Relaxed crystal structures

Sr4Zr3O10 (Fmm2), relaxed in r2SCAN:
{"group": "Fmm2", "cell": {"a": 5.855, "b": 29.211, "c": 5.876}, "sites": [["Sr", "8c", 0, 0.0698, -0.0193], ["Sr", "8c", 0, 0.2042, 0], ["Zr", "4a", 0, 0, 0.5018], ["Zr", "8c", 0, 0.1429, 0.5043], ["O", "8c", 0, 0.0709, 0.5218], ["O", "8c", 0, 0.2138, 0.517], ["O", "8d", 0.2567, 0, 0.2667], ["O", "16e", 0.2522, 0.1415, 0.261]]}

Ba4Ti3O10 (I4/mmm), relaxed in r2SCAN:
{"group": "I4/mmm", "cell": {"a": 4.002, "c": 29.329}, "sites": [["Ba", "4e", 0, 0, 0.2986], ["Ba", "4e", 0, 0, 0.4325], ["Ti", "2a", 0, 0, 0], ["Ti", "4e", 0, 0, 0.1374], ["O", "4c", 0, 0.5, 0], ["O", "4e", 0, 0, 0.0679], ["O", "4e", 0, 0, 0.2032], ["O", "8g", 0, 0.5, 0.1369]]}
